Relaxed surfaces of Se16LuS4LiMg18 (P3m1)

Miller indices refer to the conventional cell with roughly a = 3.9 Å, c = 63.0 Å. A slab's termination, or an adsorbate's site, needn't be the most stable one. Unless it was free, the lattice is the bulk crystal's, which may come from another functional.

A (0001) slab (1 Li, 1 Lu, 18 Mg, 4 S and 16 Se atoms), relaxed in r2SCAN with the first 33 atoms held:
40
Lattice="3.8543 0 0 -1.9272 3.338 0 0 0 75.6779" pbc="T T F"
Mg 0 0 12.833
S 1.927 1.113 14.367
Mg 0 2.225 15.77
Se 0 0 17.414
Mg 1.927 1.113 18.938
Se 0 2.225 20.581
Mg 0 0 22.106
Se 1.927 1.113 23.749
Mg 0 2.225 25.274
Se 0 0 26.917
Mg 1.927 1.113 28.442
Se 0 2.225 30.084
Mg 0 0 31.61
Se 1.927 1.113 33.252
Mg 0 2.225 34.778
Se 0 0 36.42
Mg 1.927 1.113 37.946
Se 0 2.225 39.588
Mg 0 0 41.114
Se 1.927 1.113 42.757
Mg 0 2.225 44.282
Se 0 0 45.925
Mg 1.927 1.113 47.45
Se 0 2.225 49.093
Mg 0 0 50.618
Se 1.927 1.113 52.261
Mg 0 2.225 53.786
Se 0 0 55.429
Mg 1.927 1.113 56.954
Se 0 2.225 58.597
Mg 0 0 60.122
Se 1.927 1.113 61.765
Mg 0 2.225 63.292
Li 0 2.225 7.664
S 0 0 8.442
Mg 1.927 1.113 9.9
S 0 2.225 11.395
Se 0 0 64.881
Lu 1.927 1.113 66.794
S 0 2.225 68.039
